Relaxed structures: Fd-3m LaMg2(111) on C2/m MgV2O6(201)

3 cells of LaMg2(111) on 3 of MgV2O6(201), with [11-2] along [010]; the film is strained by +2.1% and −3.0% in the plane and +0.4% along its normal. The learned potential PET-MAD placed the film on the substrate, for up to three pairs of terminations. DFT then relaxed up to 6 Å on each side of the interface, with the rest of the substrate held and the rest of the film rigid, and the same atoms of each slab alone.

The interface (18 La, 57 Mg, 126 O and 42 V atoms), relaxed in r2SCAN+rVV10:
243
Lattice="-10.4064 0 0 -5.2032 -9.4833 0 0 0 48" pbc="T T F"
O -12.14 -4.188 6.738
O -8.672 -4.188 6.738
O -5.203 -4.188 6.738
O -12.139 -8.967 7.974
O -8.67 -8.967 7.974
O -5.201 -8.967 7.974
O -8.671 -1.514 8.209
O -5.202 -1.514 8.209
O -1.733 -1.514 8.209
V -12.142 -3.77 8.251
V -8.673 -3.77 8.251
V -5.204 -3.77 8.251
O -10.406 -3.127 8.53
O -6.937 -3.127 8.53
O -3.468 -3.127 8.53
V -10.407 -1.025 8.613
V -6.938 -1.025 8.613
V -3.469 -1.025 8.613
Mg -12.141 -7.227 8.938
Mg -8.672 -7.227 8.938
Mg -5.203 -7.227 8.938
O -12.141 -5.271 9.122
O -8.672 -5.271 9.122
O -5.204 -5.271 9.122
O -13.875 -7.585 9.855
O -10.406 -7.585 9.855
O -6.937 -7.585 9.855
O -10.406 -0.786 10.274
O -6.937 -0.786 10.274
O -3.468 -0.786 10.274
O -8.673 -3.103 10.875
O -5.204 -3.103 10.875
O -1.735 -3.103 10.875
O -10.407 -5.174 11.335
O -6.938 -5.174 11.335
O -3.469 -5.174 11.335
V -13.875 -7.285 11.53
V -10.406 -7.285 11.53
V -6.938 -7.285 11.53
V -12.142 -4.594 11.549
V -8.673 -4.594 11.549
V -5.204 -4.594 11.549
Mg -8.672 -1.214 11.498
Mg -5.203 -1.214 11.498
Mg -1.735 -1.214 11.498
O -12.141 -6.793 11.694
O -8.672 -6.793 11.694
O -5.203 -6.793 11.694
O -13.876 -8.796 12.222
O -10.407 -8.796 12.222
O -6.938 -8.796 12.222
O -10.406 -1.668 12.74
O -6.938 -1.668 12.74
O -3.469 -1.668 12.74
O -12.141 -4.338 13.214
O -8.672 -4.338 13.214
O -5.203 -4.338 13.214
O -13.875 -6.677 13.784
O -10.406 -6.677 13.784
O -6.938 -6.677 13.784
O -12.141 -8.726 14.284
O -8.672 -8.726 14.284
O -5.203 -8.726 14.284
V -10.406 -1.372 14.391
V -6.938 -1.372 14.391
V -3.469 -1.372 14.391
V -13.875 -8.182 14.525
V -10.406 -8.182 14.525
V -6.938 -8.182 14.525
Mg -10.406 -4.777 14.458
Mg -6.938 -4.777 14.458
Mg -3.469 -4.777 14.458
O -8.672 -0.828 14.632
O -5.203 -0.828 14.632
O -1.734 -0.828 14.632
O -10.406 -2.877 15.132
O -6.938 -2.877 15.132
O -3.469 -2.877 15.132
O -12.141 -5.216 15.702
O -8.672 -5.216 15.702
O -5.203 -5.216 15.702
O -13.875 -7.886 16.176
O -10.406 -7.886 16.176
O -6.938 -7.886 16.176
O -10.406 -0.741 16.746
O -6.938 -0.741 16.746
O -3.469 -0.741 16.746
O -8.672 -2.791 17.246
O -5.203 -2.791 17.246
O -1.734 -2.791 17.246
Mg -12.141 -8.325 17.42
Mg -8.672 -8.325 17.42
Mg -5.203 -8.325 17.42
V -12.141 -4.919 17.352
V -8.672 -4.919 17.352
V -5.203 -4.919 17.352
V -10.406 -2.247 17.487
V -6.938 -2.247 17.487
V -3.469 -2.247 17.487
O -10.406 -4.375 17.593
O -6.938 -4.375 17.593
O -3.469 -4.375 17.593
O -12.141 -6.424 18.093
O -8.672 -6.424 18.093
O -5.203 -6.424 18.093
O -13.875 -8.763 18.663
O -10.406 -8.763 18.663
O -6.938 -8.763 18.663
O -10.406 -1.95 19.137
O -6.938 -1.95 19.137
O -3.469 -1.95 19.137
O -12.141 -4.289 19.708
O -8.672 -4.289 19.708
O -5.203 -4.289 19.708
O -13.875 -6.338 20.207
O -10.406 -6.338 20.207
O -6.938 -6.338 20.207
V -13.875 -8.466 20.314
V -10.406 -8.466 20.314
V -6.938 -8.466 20.314
V -12.141 -5.794 20.448
V -8.672 -5.794 20.448
V -5.203 -5.794 20.448
Mg -8.672 -2.389 20.381
Mg -5.203 -2.389 20.381
Mg -1.734 -2.389 20.381
O -12.141 -7.923 20.555
O -8.672 -7.923 20.555
O -5.203 -7.923 20.555
O -8.672 -0.489 21.055
O -5.203 -0.489 21.055
O -1.734 -0.489 21.055
O -10.406 -2.827 21.625
O -6.938 -2.827 21.625
O -3.469 -2.827 21.625
O -8.647 -5.488 22.127
O -5.236 -5.505 22.125
O -12.131 -5.441 22.099
O -10.353 -7.707 22.547
O -13.92 -7.804 22.551
O -6.971 -8.047 22.739
V -13.801 -9.385 23.018
O -6.879 -0.286 23.004
V -10.449 -9.246 23.103
V -10.339 -2.46 23.248
V -3.574 -2.473 23.241
Mg -6.957 -6.172 23.256
Mg -3.435 -5.905 23.267
Mg -10.42 -5.82 23.331
V -6.953 -3.06 23.289
O -10.319 -0.502 23.513
V -1.767 -0.081 23.452
O -1.744 -2.116 23.568
O -3.616 -0.539 23.591
O -8.432 -2.095 23.713
O -5.435 -2.298 23.803
O -3.497 -4.073 24.206
O -10.305 -3.926 24.305
O -7.038 -4.533 24.357
O -12.133 -6.544 24.461
O -8.885 -6.726 24.612
O -5.087 -6.651 24.574
O -13.485 -8.983 25.023
Mg -6.907 -0.991 25.004
O -10.763 -8.996 25.085
O -6.969 -9.297 25.266
Mg -15.37 -9.439 25.485
Mg -3.739 -0.141 25.647
V -12.207 -7.655 25.693
V -3.503 -3.458 25.908
V -10.324 -3.455 26.128
V -5.085 -6.403 26.198
O -12.131 -3.69 26.23
O -6.921 -2.532 26.179
O -9.852 -1.787 26.208
V -8.976 -6.586 26.252
V -6.893 -4.462 26.283
O -8.964 -4.709 26.525
O -4.936 -4.513 26.689
O -3.75 -1.859 26.679
O -10.83 -6.728 26.841
O -13.575 -6.602 26.763
O -6.965 -6.335 26.86
O -5.029 -8.204 27.019
O -8.943 -8.333 27.182
O -12.422 -9.057 27.649
La -7.988 -1.808 27.959
La -6.928 -8.45 28.103
La -12.315 -5.11 28.07
O -10.338 -3.429 28.238
Mg -13.966 -7.994 28.308
O -7.214 -4.035 28.287
Mg -8.959 -4.835 28.739
Mg -3.835 -1.897 28.673
La -10.642 -8.316 28.835
La -5.466 -4.761 29.412
O -3.285 -3.665 29.38
La -10.977 -2.201 30
Mg -8.172 -6.664 31.245
Mg -5.568 -8.201 31.312
Mg -13.356 -6.804 31.271
Mg -5.683 -1.775 31.287
Mg -3.086 -0.266 31.331
Mg -3.114 -3.59 31.428
Mg -8.292 -0.35 31.371
Mg -10.755 -5.279 31.473
Mg -8.211 -3.496 31.547
La -10.888 -8.27 33.346
La -5.69 -5.125 33.326
La -10.903 -1.923 33.306
Mg -7.341 -8.262 33.882
Mg -12.544 -5.101 33.882
Mg -7.341 -1.94 33.882
La -14.243 -8.263 34.512
La -9.04 -5.102 34.512
La -3.837 -1.941 34.512
Mg -9.076 -8.263 36.425
Mg -11.677 -6.682 36.423
Mg -6.474 -6.685 36.424
Mg -3.873 -5.102 36.425
Mg -11.678 -3.524 36.424
Mg -6.474 -3.521 36.423
Mg -9.076 -1.941 36.425
Mg -6.474 -0.363 36.424
Mg -1.271 -0.36 36.423
La -14.314 -8.263 38.356
La -9.111 -5.102 38.356
La -3.907 -1.941 38.356
Mg -10.803 -8.266 38.906
Mg -5.599 -5.104 38.906
Mg -10.803 -1.944 38.906
La -7.307 -8.267 39.567
La -12.51 -5.106 39.567
La -7.307 -1.945 39.567
Mg -12.528 -8.265 41.358
Mg -9.924 -6.7 41.371
Mg -4.726 -6.674 41.368
Mg -7.325 -5.104 41.358
Mg -9.929 -3.513 41.368
Mg -4.721 -3.539 41.371
Mg -2.121 -1.943 41.358
Mg -9.924 -0.378 41.371
Mg -4.726 -0.352 41.368

The strained slab of Fd-3m LaMg2(111) alone (18 La and 36 Mg atoms), relaxed in r2SCAN+rVV10:
54
Lattice="-10.4064 0 0 -5.2032 -9.4833 0 0 0 26.88" pbc="T T F"
La -7.418 -8.237 6.889
La -12.621 -5.076 6.889
La -7.418 -1.915 6.889
Mg -14.274 -8.248 7.272
Mg -9.07 -5.087 7.272
Mg -3.867 -1.926 7.272
La -10.756 -8.238 7.992
La -5.553 -5.077 7.992
La -10.756 -1.916 7.992
Mg -5.594 -8.236 9.874
Mg -13.409 -6.652 9.865
Mg -8.198 -6.66 9.861
Mg -10.797 -5.075 9.874
Mg -8.205 -3.491 9.865
Mg -2.995 -3.499 9.861
Mg -5.594 -1.913 9.874
Mg -8.198 -0.338 9.861
Mg -3.002 -0.33 9.865
La -10.838 -8.225 11.796
La -5.635 -5.064 11.796
La -10.838 -1.903 11.796
Mg -7.314 -8.247 12.415
Mg -12.518 -5.086 12.415
Mg -7.314 -1.925 12.415
La -14.216 -8.248 13.045
La -9.013 -5.087 13.045
La -3.81 -1.926 13.045
Mg -9.049 -8.248 14.958
Mg -11.65 -6.667 14.957
Mg -6.447 -6.67 14.958
Mg -3.846 -5.087 14.958
Mg -11.651 -3.509 14.958
Mg -6.447 -3.505 14.957
Mg -9.049 -1.926 14.958
Mg -6.447 -0.347 14.958
Mg -1.244 -0.344 14.957
La -14.287 -8.248 16.89
La -9.084 -5.086 16.89
La -3.88 -1.925 16.89
Mg -10.776 -8.25 17.44
Mg -5.572 -5.089 17.44
Mg -10.776 -1.928 17.44
La -7.28 -8.252 18.1
La -12.483 -5.09 18.1
La -7.28 -1.929 18.1
Mg -12.501 -8.25 19.891
Mg -9.897 -6.685 19.904
Mg -4.699 -6.659 19.902
Mg -7.298 -5.089 19.891
Mg -9.902 -3.498 19.902
Mg -4.694 -3.523 19.904
Mg -2.094 -1.927 19.891
Mg -9.897 -0.362 19.904
Mg -4.699 -0.337 19.902

The interface (18 La, 57 Mg, 126 O and 42 V atoms), relaxed in r2SCAN+rVV10:
243
Lattice="-10.4064 0 0 -5.2032 -9.4833 0 0 0 48" pbc="T T F"
O -12.14 -4.188 6.673
O -8.672 -4.188 6.673
O -5.203 -4.188 6.673
O -12.139 -8.967 7.91
O -8.67 -8.967 7.91
O -5.201 -8.967 7.91
O -8.671 -1.514 8.145
O -5.202 -1.514 8.145
O -1.733 -1.514 8.145
V -12.142 -3.77 8.186
V -8.673 -3.77 8.186
V -5.204 -3.77 8.186
O -10.406 -3.127 8.465
O -6.937 -3.127 8.465
O -3.468 -3.127 8.465
V -10.407 -1.025 8.549
V -6.938 -1.025 8.549
V -3.469 -1.025 8.549
Mg -12.141 -7.227 8.874
Mg -8.672 -7.227 8.874
Mg -5.203 -7.227 8.874
O -12.141 -5.271 9.058
O -8.672 -5.271 9.058
O -5.204 -5.271 9.058
O -13.875 -7.585 9.791
O -10.406 -7.585 9.791
O -6.937 -7.585 9.791
O -10.406 -0.786 10.209
O -6.937 -0.786 10.209
O -3.468 -0.786 10.209
O -8.673 -3.103 10.811
O -5.204 -3.103 10.811
O -1.735 -3.103 10.811
O -10.407 -5.174 11.271
O -6.938 -5.174 11.271
O -3.469 -5.174 11.271
Mg -8.672 -1.214 11.434
Mg -5.203 -1.214 11.434
Mg -1.735 -1.214 11.434
V -13.875 -7.285 11.465
V -10.406 -7.285 11.465
V -6.938 -7.285 11.465
V -12.142 -4.594 11.484
V -8.673 -4.594 11.484
V -5.204 -4.594 11.484
O -12.141 -6.793 11.629
O -8.672 -6.793 11.629
O -5.203 -6.793 11.629
O -13.876 -8.796 12.157
O -10.407 -8.796 12.157
O -6.938 -8.796 12.157
O -10.406 -1.668 12.675
O -6.938 -1.668 12.675
O -3.469 -1.668 12.675
O -12.141 -4.338 13.149
O -8.672 -4.338 13.149
O -5.203 -4.338 13.149
O -13.875 -6.677 13.72
O -10.406 -6.677 13.72
O -6.938 -6.677 13.72
O -12.141 -8.726 14.219
O -8.672 -8.726 14.219
O -5.203 -8.726 14.219
V -10.406 -1.372 14.326
V -6.938 -1.372 14.326
V -3.469 -1.372 14.326
Mg -10.406 -4.777 14.393
Mg -6.938 -4.777 14.393
Mg -3.469 -4.777 14.393
V -13.875 -8.182 14.46
V -10.406 -8.182 14.46
V -6.938 -8.182 14.46
O -8.672 -0.828 14.567
O -5.203 -0.828 14.567
O -1.734 -0.828 14.567
O -10.406 -2.877 15.067
O -6.938 -2.877 15.067
O -3.469 -2.877 15.067
O -12.141 -5.216 15.637
O -8.672 -5.216 15.637
O -5.203 -5.216 15.637
O -13.875 -7.886 16.111
O -10.406 -7.886 16.111
O -6.938 -7.886 16.111
O -10.406 -0.741 16.681
O -6.938 -0.741 16.681
O -3.469 -0.741 16.681
O -8.672 -2.791 17.181
O -5.203 -2.791 17.181
O -1.734 -2.791 17.181
V -12.141 -4.919 17.288
V -8.672 -4.919 17.288
V -5.203 -4.919 17.288
Mg -12.141 -8.325 17.355
Mg -8.672 -8.325 17.355
Mg -5.203 -8.325 17.355
V -10.406 -2.247 17.422
V -6.938 -2.247 17.422
V -3.469 -2.247 17.422
O -10.406 -4.375 17.529
O -6.938 -4.375 17.529
O -3.469 -4.375 17.529
O -12.141 -6.424 18.029
O -8.672 -6.424 18.029
O -5.203 -6.424 18.029
O -13.875 -8.763 18.599
O -10.406 -8.763 18.599
O -6.938 -8.763 18.599
O -10.406 -1.95 19.073
O -6.938 -1.95 19.073
O -3.469 -1.95 19.073
O -12.141 -4.289 19.643
O -8.672 -4.289 19.643
O -5.203 -4.289 19.643
O -13.875 -6.338 20.143
O -10.406 -6.338 20.143
O -6.938 -6.338 20.143
V -13.875 -8.466 20.249
V -10.406 -8.466 20.249
V -6.938 -8.466 20.249
Mg -8.672 -2.389 20.317
Mg -5.203 -2.389 20.317
Mg -1.734 -2.389 20.317
V -12.141 -5.794 20.384
V -8.672 -5.794 20.384
V -5.203 -5.794 20.384
O -12.141 -7.923 20.491
O -8.672 -7.923 20.491
O -5.203 -7.923 20.491
O -8.672 -0.489 20.99
O -5.203 -0.489 20.99
O -1.734 -0.489 20.99
O -10.406 -2.827 21.561
O -6.938 -2.827 21.561
O -3.469 -2.827 21.561
O -12.157 -5.494 22.032
O -8.67 -5.487 22.04
O -5.215 -5.513 22.05
O -10.418 -7.893 22.479
O -6.915 -7.755 22.534
O -13.897 -7.825 22.64
V -10.407 -9.438 23.113
O -10.452 -0.528 23.112
V -13.925 -9.38 23.18
V -6.88 -9.258 23.238
Mg -10.432 -6.038 23.233
V -10.403 -2.456 23.161
V -6.916 -2.524 23.19
V -3.381 -2.365 23.165
Mg -7.031 -5.917 23.277
Mg -3.431 -5.894 23.308
O -6.996 -0.544 23.259
O -3.377 -0.38 23.323
O -8.693 -2.269 23.633
O -5.157 -2.054 23.608
O -10.416 -4.148 23.965
O -3.483 -4.02 24.102
O -1.711 -2.253 24.082
O -6.796 -4.12 24.252
O -12.122 -6.394 24.518
O -8.742 -6.363 24.582
O -5.048 -6.384 24.746
O -10.476 -9.034 24.875
O -13.996 -9.239 24.995
O -6.796 -8.885 24.975
Mg -8.661 -9.18 25.458
Mg -6.963 -0.2 25.485
V -3.194 -3.064 25.608
V -10.514 -3.805 25.668
Mg -5.252 -9.465 25.986
V -6.538 -4.046 25.992
V -11.778 -5.765 26.051
V -9.33 -6.101 26.158
V -4.985 -6.025 26.35
O -6.817 -2.154 26.278
O -3.353 -1.468 26.395
O -8.77 -4.239 26.484
O -4.633 -4.055 26.593
O -12.153 -3.917 26.718
O -10.351 -1.906 26.651
O -8.838 -7.82 26.894
O -13.572 -6.199 26.966
O -6.723 -5.598 27.081
Mg -8.576 -2.349 27.191
O -5.22 -7.904 27.349
O -12.151 -9.065 27.377
O -10.802 -6.253 27.678
Mg -7.138 -7.487 27.809
Mg -10.469 -8.182 27.945
Mg -13.643 -7.9 27.905
Mg -6.288 -1.287 28.047
Mg -3.199 -4.579 28.067
Mg -11.329 -2.633 28.195
Mg -3.276 -1.085 28.344
Mg -8.072 -4.66 28.457
O -7.312 -2.818 28.868
O -9.904 -3.732 29.093
O -2.787 -2.91 29.051
La -10.775 -5.695 30.018
La -5.225 -3.235 30.206
La -5.486 -8.859 30.268
Mg -12.387 -8.917 30.7
Mg -7.276 -6.058 30.879
La -8.836 -2.602 30.896
Mg -2.038 -2.594 30.886
La -8.987 -9.034 31.253
La -3.823 -6.036 31.562
Mg -14.203 -9.065 33.316
Mg -11.602 -7.487 33.315
Mg -6.398 -7.484 33.315
Mg -9 -5.904 33.316
Mg -11.601 -4.323 33.315
Mg -6.399 -4.326 33.315
Mg -3.797 -2.743 33.316
Mg -6.398 -1.162 33.315
Mg -1.195 -1.165 33.315
La -9.028 -9.07 35.228
La -3.825 -5.909 35.228
La -9.028 -2.748 35.228
Mg -5.531 -9.064 35.852
Mg -10.734 -5.903 35.852
Mg -5.531 -2.742 35.852
La -12.433 -9.065 36.482
La -7.23 -5.904 36.482
La -2.026 -2.743 36.482
Mg -7.239 -9.068 38.377
Mg -9.847 -7.493 38.361
Mg -4.645 -7.479 38.365
Mg -12.442 -5.907 38.377
Mg -9.848 -4.318 38.365
Mg -4.643 -4.332 38.361
Mg -7.239 -2.746 38.377
Mg -9.847 -1.171 38.361
Mg -4.645 -1.156 38.365
La -12.52 -9.067 40.224
La -7.316 -5.905 40.224
La -2.113 -2.744 40.224
Mg -8.918 -9.067 40.968
Mg -3.715 -5.906 40.968
Mg -8.918 -2.745 40.968
La -5.317 -9.071 41.295
La -10.52 -5.91 41.295
La -5.317 -2.749 41.295

The strained slab of Fd-3m LaMg2(111) alone (18 La and 36 Mg atoms), relaxed in r2SCAN+rVV10:
54
Lattice="-10.4064 0 0 -5.2032 -9.4833 0 0 0 26.88" pbc="T T F"
Mg -13.872 -7.973 6.864
Mg -8.664 -7.892 6.876
Mg -6.075 -6.349 6.904
Mg -8.668 -4.812 6.864
Mg -3.462 -4.731 6.876
Mg -11.278 -3.188 6.903
Mg -3.466 -1.651 6.863
Mg -8.664 -1.57 6.876
Mg -6.075 -0.027 6.904
La -11.324 -6.34 8.822
La -6.121 -3.179 8.823
La -0.918 -0.019 8.823
Mg -7.777 -6.35 9.399
Mg -2.574 -3.189 9.398
Mg -7.777 -0.028 9.399
La -4.211 -6.372 9.853
La -9.414 -3.212 9.852
La -4.21 -0.05 9.852
Mg -12.103 -7.934 11.925
Mg -6.899 -7.93 11.924
Mg -9.501 -6.35 11.926
Mg -12.102 -4.769 11.924
Mg -6.9 -4.772 11.925
Mg -4.298 -3.189 11.926
Mg -6.899 -1.608 11.924
Mg -1.696 -1.611 11.925
Mg -9.501 -0.028 11.926
La -4.326 -6.355 13.838
La -9.53 -3.194 13.838
La -4.326 -0.033 13.838
Mg -11.235 -6.35 14.462
Mg -6.032 -3.188 14.462
Mg -0.829 -0.027 14.462
La -7.731 -6.35 15.092
La -2.527 -3.189 15.092
La -7.731 -0.028 15.092
Mg -10.348 -7.939 16.971
Mg -5.146 -7.925 16.975
Mg -12.943 -6.353 16.987
Mg -10.349 -4.764 16.975
Mg -5.144 -4.778 16.971
Mg -7.74 -3.192 16.987
Mg -10.348 -1.617 16.971
Mg -5.146 -1.603 16.975
Mg -2.537 -0.031 16.987
La -7.817 -6.352 18.834
La -2.614 -3.191 18.834
La -7.817 -0.029 18.834
Mg -4.216 -6.352 19.578
Mg -9.419 -3.191 19.578
Mg -4.216 -0.03 19.578
La -11.021 -6.356 19.905
La -5.818 -3.195 19.905
La -0.615 -0.034 19.905
